Relaxed structures: P42/mbc PdSe(001) on P63/mmc MoSe2(0001)

1 cell of PdSe(001) on 15 of MoSe2(0001), with [010] along [7-5-20]; the film is strained by +4.4% and +0.5% in the plane and −2.8% along its normal. The learned potential PET-MAD placed the film on the substrate, for up to three pairs of terminations. DFT then relaxed up to 6 Å on each side of the interface, with the rest of the substrate held and the rest of the film rigid, and the same atoms of each slab alone.

The interface (60 Mo, 84 Pd and 204 Se atoms), relaxed in r2SCAN+rVV10:
348
Lattice="-3.31 11.466 0 -11.5849 -2.8665 0 0 0 61.44" pbc="T T F"
Se -9.925 -1.911 6.722
Se -11.58 0.955 6.722
Se -8.27 0.955 6.722
Se -4.96 0.955 6.722
Se -1.65 0.955 6.722
Se -13.235 3.822 6.722
Se -9.925 3.822 6.722
Se -6.615 3.822 6.722
Se -3.305 3.822 6.722
Se -11.58 6.688 6.722
Se -8.27 6.688 6.722
Se -4.96 6.688 6.722
Se -9.925 9.555 6.722
Se -6.615 9.555 6.722
Se -3.305 9.555 6.722
Mo -11.582 -0.956 8.377
Mo -8.272 -0.956 8.377
Mo -4.962 -0.956 8.377
Mo -9.927 1.91 8.377
Mo -6.617 1.91 8.377
Mo -3.307 1.91 8.377
Mo -11.582 4.777 8.377
Mo -8.272 4.777 8.377
Mo -4.962 4.777 8.377
Mo -1.652 4.777 8.377
Mo -13.237 7.643 8.377
Mo -9.927 7.643 8.377
Mo -6.617 7.643 8.377
Mo -3.307 7.643 8.377
Mo -4.962 10.51 8.377
Se -9.928 -1.913 10.026
Se -11.583 0.954 10.026
Se -8.273 0.954 10.026
Se -4.963 0.954 10.026
Se -1.653 0.954 10.026
Se -13.237 3.821 10.026
Se -9.928 3.821 10.026
Se -6.618 3.821 10.026
Se -3.308 3.821 10.026
Se -11.582 6.687 10.026
Se -8.273 6.687 10.026
Se -4.963 6.687 10.026
Se -9.928 9.554 10.026
Se -6.617 9.553 10.026
Se -3.308 9.554 10.026
Se -11.585 -0.955 13.311
Se -8.275 -0.955 13.311
Se -4.965 -0.955 13.311
Se -9.93 1.911 13.311
Se -6.62 1.911 13.311
Se -3.31 1.911 13.311
Se -11.585 4.778 13.311
Se -8.275 4.778 13.311
Se -4.965 4.778 13.311
Se -1.655 4.778 13.311
Se -13.24 7.644 13.311
Se -9.93 7.644 13.311
Se -6.62 7.644 13.311
Se -3.31 7.644 13.311
Se -4.965 10.511 13.311
Mo -9.93 -1.911 14.97
Mo -11.585 0.956 14.97
Mo -8.275 0.956 14.97
Mo -4.965 0.956 14.97
Mo -1.655 0.956 14.97
Mo -13.24 3.822 14.97
Mo -9.93 3.822 14.97
Mo -6.62 3.822 14.97
Mo -3.31 3.822 14.97
Mo -11.585 6.689 14.97
Mo -8.275 6.689 14.97
Mo -4.965 6.689 14.97
Mo -9.93 9.555 14.97
Mo -6.62 9.555 14.97
Mo -3.31 9.555 14.97
Se -11.585 -0.955 16.629
Se -8.275 -0.955 16.629
Se -4.965 -0.955 16.629
Se -9.93 1.911 16.629
Se -6.62 1.911 16.629
Se -3.31 1.911 16.629
Se -11.585 4.778 16.629
Se -8.275 4.778 16.629
Se -4.965 4.778 16.629
Se -1.655 4.778 16.629
Se -13.24 7.644 16.629
Se -9.93 7.644 16.629
Se -6.62 7.644 16.629
Se -3.31 7.644 16.629
Se -4.965 10.511 16.629
Se -9.93 -1.911 19.874
Se -11.585 0.956 19.874
Se -8.275 0.956 19.874
Se -4.965 0.956 19.874
Se -1.655 0.956 19.874
Se -13.24 3.822 19.874
Se -9.93 3.822 19.874
Se -6.62 3.822 19.874
Se -3.31 3.822 19.874
Se -11.585 6.689 19.874
Se -8.275 6.689 19.874
Se -4.965 6.689 19.874
Se -9.93 9.555 19.874
Se -6.62 9.555 19.874
Se -3.31 9.555 19.874
Mo -11.585 -0.955 21.533
Mo -8.275 -0.955 21.533
Mo -4.965 -0.955 21.533
Mo -9.93 1.911 21.533
Mo -6.62 1.911 21.533
Mo -3.31 1.911 21.533
Mo -11.585 4.778 21.533
Mo -8.275 4.778 21.533
Mo -4.965 4.778 21.533
Mo -1.655 4.778 21.533
Mo -13.24 7.644 21.533
Mo -9.93 7.644 21.533
Mo -6.62 7.644 21.533
Mo -3.31 7.644 21.533
Mo -4.965 10.511 21.533
Se -9.93 -1.911 23.192
Se -11.585 0.956 23.192
Se -8.275 0.956 23.192
Se -4.965 0.956 23.192
Se -1.655 0.956 23.192
Se -13.24 3.822 23.192
Se -9.93 3.822 23.192
Se -6.62 3.822 23.192
Se -3.31 3.822 23.192
Se -11.585 6.689 23.192
Se -8.275 6.689 23.192
Se -4.965 6.689 23.192
Se -9.93 9.555 23.192
Se -6.62 9.555 23.192
Se -3.31 9.555 23.192
Se -11.57 -0.928 26.405
Se -8.263 -0.929 26.408
Se -4.953 -0.93 26.409
Se -9.91 1.935 26.431
Se -6.606 1.937 26.416
Se -3.3 1.941 26.402
Se -11.574 4.8 26.422
Se -8.273 4.798 26.414
Se -4.961 4.804 26.418
Se -1.644 4.805 26.432
Se -6.599 7.649 26.409
Se -13.227 7.661 26.416
Se -9.918 7.665 26.403
Se -3.291 7.664 26.424
Se -4.937 10.529 26.422
Mo -6.608 9.562 28.048
Mo -9.917 -1.885 28.064
Mo -11.564 0.967 28.076
Mo -8.248 0.974 28.079
Mo -4.94 0.99 28.067
Mo -1.649 0.998 28.062
Mo -6.618 3.847 28.072
Mo -3.315 3.839 28.072
Mo -13.227 3.857 28.088
Mo -9.92 3.85 28.082
Mo -11.566 6.716 28.073
Mo -8.265 6.712 28.066
Mo -4.944 6.709 28.082
Mo -9.924 9.573 28.058
Mo -3.28 9.564 28.086
Se -11.571 -0.937 29.722
Se -8.259 -0.937 29.727
Se -4.95 -0.926 29.71
Se -9.906 1.922 29.74
Se -6.597 1.939 29.735
Se -3.297 1.938 29.738
Se -11.567 4.816 29.741
Se -8.272 4.809 29.729
Se -4.968 4.793 29.735
Se -1.648 4.79 29.708
Se -13.213 7.681 29.726
Se -9.915 7.678 29.721
Se -6.612 7.657 29.73
Se -4.957 10.549 29.698
Se -3.284 7.662 29.761
Pd -6.498 10.394 31.673
Pd -13.01 2.114 32.176
Pd -10.269 1.893 32.251
Pd -2.707 7.577 32.787
Se -3.692 5.036 33.045
Se -6.978 5.178 32.978
Se -9.712 6.764 33.034
Se -11.739 0.102 33.077
Se -13.322 6.956 33.093
Se -1.863 0.322 33.182
Se -8.324 9.896 33.16
Pd -10.96 -2.25 33.26
Se -8.562 -1.601 33.295
Se -5.017 1.962 33.295
Se -8.096 2.082 33.273
Se -11.765 3.947 33.301
Pd -7.438 7.571 33.342
Pd -2.71 2.705 33.395
Pd -9.219 4.348 33.38
Se -5.02 8.229 33.376
Pd -6.062 3.721 34.748
Pd -11.67 1.874 34.771
Pd -10.882 8.1 34.761
Pd -5.064 0.097 34.934
Pd -8.455 0.315 34.918
Pd -5.167 10.127 34.933
Pd -12.69 5.558 34.988
Pd -4.201 6.475 34.965
Se -8.519 -1.658 36.384
Se -5.124 2.061 36.412
Se -11.787 3.741 36.441
Se -11.819 0.194 36.55
Pd -2.702 2.663 36.55
Se -7.038 5.137 36.545
Se -5.159 8.19 36.47
Pd -10.949 -2.145 36.574
Se -1.821 0.354 36.63
Pd -9.373 4.317 36.572
Se -9.897 6.743 36.558
Pd -7.563 7.565 36.566
Se -8.663 1.94 36.774
Se -3.39 5.023 36.776
Se -13.583 6.948 36.8
Se -8.277 9.932 36.771
Pd -6.904 -1.433 38.309
Pd -3.251 -0.654 38.309
Pd -10.388 1.089 38.308
Pd -6.736 1.873 38.309
Pd -13.305 3.13 38.309
Pd -5.324 4.96 38.309
Pd -11.628 6.941 38.31
Pd -3.644 8.771 38.309
Se -8.677 1.971 39.857
Se -3.373 5.009 39.854
Se -13.578 6.894 39.854
Se -8.273 9.935 39.857
Pd -10.944 -2.175 40.013
Se -11.829 0.144 40.014
Se -1.81 0.292 40.014
Pd -2.695 2.611 40.012
Pd -9.4 4.345 40.019
Se -7.055 5.135 40.02
Se -9.896 6.771 40.02
Pd -7.551 7.56 40.019
Se -8.535 -1.56 40.179
Se -5.103 1.997 40.179
Se -11.82 3.776 40.175
Se -5.128 8.127 40.175
Pd -5.133 0.074 41.724
Pd -8.506 0.366 41.723
Pd -11.728 1.855 41.723
Pd -6.036 3.71 41.724
Pd -12.877 5.409 41.724
Pd -4.074 6.491 41.724
Pd -10.912 8.195 41.725
Pd -5.22 10.049 41.724
Se -8.535 -1.558 43.269
Se -5.102 1.996 43.27
Se -11.819 3.777 43.273
Se -5.128 8.125 43.272
Pd -10.942 -2.174 43.437
Se -11.83 0.145 43.434
Se -1.808 0.292 43.436
Pd -2.694 2.61 43.436
Pd -9.399 4.346 43.431
Se -7.054 5.135 43.428
Se -9.895 6.771 43.431
Pd -7.55 7.56 43.431
Se -8.677 1.973 43.591
Se -3.373 5.007 43.594
Se -13.576 6.895 43.594
Se -8.273 9.934 43.591
Pd -6.904 -1.433 45.139
Pd -3.251 -0.654 45.139
Pd -10.388 1.089 45.138
Pd -6.736 1.873 45.139
Pd -13.305 3.13 45.139
Pd -5.324 4.96 45.139
Pd -11.628 6.941 45.14
Pd -3.644 8.771 45.139
Se -8.677 1.971 46.687
Se -3.373 5.009 46.684
Se -13.578 6.894 46.684
Se -8.273 9.935 46.687
Pd -10.944 -2.175 46.843
Se -11.829 0.144 46.844
Se -1.81 0.292 46.844
Pd -2.695 2.611 46.842
Pd -9.4 4.345 46.849
Se -7.055 5.135 46.85
Pd -7.551 7.56 46.849
Se -9.896 6.771 46.85
Se -8.535 -1.56 47.009
Se -5.103 1.997 47.009
Se -11.82 3.776 47.005
Se -5.128 8.127 47.005
Pd -5.133 0.074 48.554
Pd -8.506 0.366 48.553
Pd -11.728 1.855 48.553
Pd -6.036 3.71 48.554
Pd -12.877 5.409 48.554
Pd -4.074 6.491 48.554
Pd -10.912 8.195 48.555
Pd -5.22 10.049 48.554
Se -8.594 -1.58 50.042
Se -5.046 2.02 50.044
Se -11.814 3.784 50.086
Se -5.132 8.118 50.083
Pd -10.967 -2.197 50.28
Se -11.799 0.148 50.265
Se -1.843 0.288 50.275
Pd -2.673 2.633 50.284
Pd -9.41 4.355 50.253
Se -7.049 5.117 50.295
Se -9.897 6.787 50.295
Pd -7.537 7.545 50.252
Se -8.663 1.984 50.367
Se -8.285 9.918 50.365
Se -3.388 5.028 50.453
Se -13.554 6.88 50.453
Pd -7 -1.551 51.855
Pd -6.642 1.981 51.856
Pd -3.661 8.75 51.945
Pd -3.31 -0.648 51.958
Pd -10.334 1.071 51.952
Pd -13.279 3.147 51.952
Pd -5.341 4.973 52.062
Pd -11.603 6.939 52.062
Pd -10.948 -2.261 53.429
Se -8.537 2.043 53.436
Pd -2.694 2.689 53.422
Se -8.407 9.801 53.428
Pd -9.426 4.369 53.49
Se -3.311 5.058 53.542
Se -13.631 6.837 53.542
Pd -7.504 7.489 53.478
Se -8.558 -1.871 53.713
Se -11.824 0.078 53.679
Se -1.818 0.341 53.694
Se -5.083 2.307 53.713
Se -11.882 3.959 53.787
Se -7.062 5.128 53.827
Se -9.877 6.737 53.82
Se -5.047 7.901 53.769
Pd -10.698 2.039 54.522
Pd -6.231 9.824 54.515
Pd -8.055 0.189 54.779
Pd -5.374 0.212 54.791

The strained slab of P42/mbc PdSe(001) alone (84 Pd and 84 Se atoms), relaxed in r2SCAN+rVV10:
168
Lattice="-3.31 11.466 0 -11.5849 -2.8665 0 0 0 35.84" pbc="T T F"
Pd -10.137 2.153 6.744
Pd -5.934 9.889 6.829
Se -4.715 7.802 7.149
Se -11.582 0.272 7.245
Se -6.864 5.255 7.256
Se -9.518 6.912 7.31
Se -12.655 7.388 7.443
Se -8.241 9.993 7.415
Se -3.456 4.893 7.471
Pd -2.368 7.053 7.514
Se -8.228 -1.234 7.587
Se -1.49 0.433 7.637
Se -11.55 3.98 7.591
Pd -10.596 -1.976 7.745
Se -4.739 2.005 7.655
Se -7.958 2.253 7.746
Pd -7.279 7.671 7.749
Pd -9.085 4.52 7.812
Pd -3.322 9.68 7.787
Pd -2.419 2.762 7.918
Pd -5.963 3.753 9.019
Pd -10.716 8.288 9.019
Pd -11.695 1.956 9.119
Pd -4.355 6.368 9.244
Pd -4.928 0.135 9.261
Pd -8.316 0.478 9.348
Pd -12.482 5.72 9.255
Pd -5.446 10.358 9.389
Se -8.446 -1.557 10.718
Se -5.179 8.244 10.741
Se -5.071 2.104 10.751
Se -11.785 3.819 10.762
Pd -10.851 -2.071 10.926
Se -11.77 0.271 10.863
Pd -2.647 2.722 10.92
Pd -9.362 4.403 10.897
Se -7.001 5.168 10.852
Se -9.912 6.816 10.868
Pd -7.552 7.601 10.906
Se -1.698 0.459 11.096
Se -3.39 5.079 11.125
Se -13.541 7.009 11.127
Se -8.256 9.976 11.112
Se -8.652 2.053 11.162
Pd -6.882 -1.369 12.649
Pd -3.229 -0.59 12.649
Pd -10.366 1.153 12.649
Pd -6.714 1.937 12.649
Pd -13.283 3.194 12.649
Pd -5.302 5.024 12.65
Pd -3.623 8.835 12.649
Pd -11.606 7.005 12.65
Se -8.655 2.035 14.197
Se -3.351 5.073 14.195
Se -13.556 6.958 14.195
Se -8.251 9.999 14.198
Pd -10.922 -2.111 14.353
Se -11.808 0.209 14.354
Se -1.788 0.356 14.355
Pd -2.674 2.675 14.352
Pd -9.379 4.409 14.36
Se -7.033 5.199 14.36
Se -9.874 6.835 14.361
Pd -7.529 7.624 14.359
Se -8.513 -1.495 14.519
Se -5.081 2.061 14.519
Se -11.799 3.841 14.516
Se -5.107 8.191 14.516
Pd -5.112 0.138 16.064
Pd -8.484 0.43 16.064
Pd -11.706 1.919 16.064
Pd -6.014 3.774 16.064
Pd -12.856 5.473 16.064
Pd -4.052 6.555 16.064
Pd -10.89 8.259 16.065
Pd -5.198 10.113 16.064
Se -8.513 -1.494 17.609
Se -5.08 2.06 17.611
Se -11.797 3.841 17.613
Se -5.107 8.189 17.613
Pd -10.921 -2.109 17.777
Se -11.808 0.21 17.774
Se -1.787 0.356 17.776
Pd -2.672 2.675 17.777
Pd -9.377 4.41 17.771
Se -7.032 5.199 17.769
Se -9.874 6.835 17.771
Pd -7.528 7.624 17.771
Se -8.655 2.037 17.931
Se -3.352 5.071 17.934
Se -13.555 6.96 17.934
Se -8.251 9.998 17.931
Pd -6.882 -1.369 19.48
Pd -3.229 -0.59 19.479
Pd -10.366 1.153 19.479
Pd -6.714 1.937 19.48
Pd -13.283 3.194 19.479
Pd -5.302 5.024 19.48
Pd -11.606 7.005 19.48
Pd -3.623 8.835 19.479
Se -8.655 2.035 21.027
Se -3.351 5.073 21.025
Se -13.556 6.958 21.025
Se -8.251 9.999 21.028
Pd -10.922 -2.111 21.183
Se -11.808 0.209 21.184
Se -1.788 0.356 21.185
Pd -2.674 2.675 21.182
Pd -9.379 4.409 21.19
Se -7.033 5.199 21.19
Se -9.874 6.835 21.191
Pd -7.529 7.624 21.189
Se -8.513 -1.495 21.349
Se -5.081 2.061 21.349
Se -11.799 3.841 21.346
Se -5.107 8.191 21.346
Pd -5.112 0.138 22.894
Pd -8.484 0.43 22.894
Pd -11.706 1.919 22.893
Pd -6.014 3.774 22.895
Pd -12.856 5.473 22.894
Pd -4.052 6.555 22.894
Pd -10.89 8.259 22.895
Pd -5.198 10.113 22.895
Se -8.572 -1.516 24.383
Se -5.025 2.084 24.384
Se -11.793 3.848 24.426
Se -5.11 8.182 24.423
Pd -10.945 -2.133 24.62
Se -11.777 0.212 24.605
Se -1.821 0.352 24.615
Pd -2.651 2.698 24.625
Pd -9.389 4.42 24.594
Se -7.027 5.181 24.635
Se -9.875 6.852 24.635
Pd -7.515 7.609 24.593
Se -8.642 2.049 24.707
Se -8.263 9.982 24.705
Se -3.366 5.092 24.793
Se -13.532 6.944 24.793
Pd -6.979 -1.487 26.196
Pd -6.62 2.045 26.196
Pd -3.288 -0.584 26.299
Pd -10.312 1.135 26.292
Pd -13.257 3.211 26.293
Pd -3.639 8.814 26.285
Pd -5.32 5.037 26.403
Pd -11.581 7.003 26.402
Pd -10.927 -2.197 27.769
Se -8.515 2.107 27.776
Pd -2.673 2.753 27.763
Pd -9.405 4.434 27.83
Pd -7.483 7.553 27.818
Se -8.385 9.865 27.769
Se -3.289 5.122 27.883
Se -13.61 6.901 27.882
Se -11.803 0.142 28.019
Se -1.796 0.405 28.035
Se -8.537 -1.807 28.053
Se -5.061 2.371 28.054
Se -11.86 4.024 28.127
Se -5.026 7.965 28.11
Se -7.041 5.192 28.167
Se -9.855 6.801 28.16
Pd -10.676 2.103 28.862
Pd -6.209 9.888 28.856
Pd -8.033 0.253 29.12
Pd -5.352 0.277 29.132
